Relaxed crystal structures

Sb2SeBr (R-3m), relaxed in r2SCAN+D4:
{"group": "R-3m", "cell": {"a": 4.068, "c": 52.966}, "sites": [["Sb", "6c", 0, 0, 0.0562], ["Sb", "6c", 0, 0, 0.1819], ["Se", "6c", 0, 0, 0.3055], ["Br", "6c", 0, 0, 0.4251]]}

Sb4Po4SeS (P2/m), relaxed in r2SCAN+D4:
{"group": "P2/m", "cell": {"a": 7.37, "b": 4.258, "c": 10.414, "beta": 103.5}, "sites": [["Se", "1a", 0, 0, 0], ["S", "1e", 0.5, 0.5, 0], ["Sb", "2m", 0.3922, 0, 0.1631], ["Sb", "2n", 0.8855, 0.5, 0.1696], ["Po", "2m", 0.2193, 0, 0.6503], ["Po", "2n", 0.7184, 0.5, 0.6587]]}

GeSb2Po2Se2 (R-3m), relaxed in r2SCAN+D4:
{"group": "R-3m", "cell": {"a": 4.2, "c": 40.454}, "sites": [["Ge", "3a", 0, 0, 0], ["Se", "6c", 0, 0, 0.2956], ["Sb", "6c", 0, 0, 0.4154], ["Po", "6c", 0, 0, 0.1276]]}

AgSbSe2 (R-3m), relaxed in r2SCAN+D4:
{"group": "R-3m", "cell": {"a": 4.082, "c": 19.529}, "sites": [["Ag", "3a", 0, 0, 0], ["Sb", "3b", 0, 0, 0.5], ["Se", "6c", 0, 0, 0.2521]]}

YSbSe (P4/nmm), relaxed in r2SCAN+D4:
{"group": "P4/nmm", "origin": 2, "cell": {"a": 4.126, "c": 8.86}, "sites": [["Sb", "2a", 0.75, 0.25, 0], ["Y", "2c", 0.25, 0.25, 0.2963], ["Se", "2c", 0.25, 0.25, 0.6254]]}

Sb2Po2Se (R-3m), relaxed in rev-vdW-DF2:
{"group": "R-3m", "cell": {"a": 4.302, "c": 30.309}, "sites": [["Se", "3a", 0, 0, 0], ["Sb", "6c", 0, 0, 0.3912], ["Po", "6c", 0, 0, 0.2152]]}
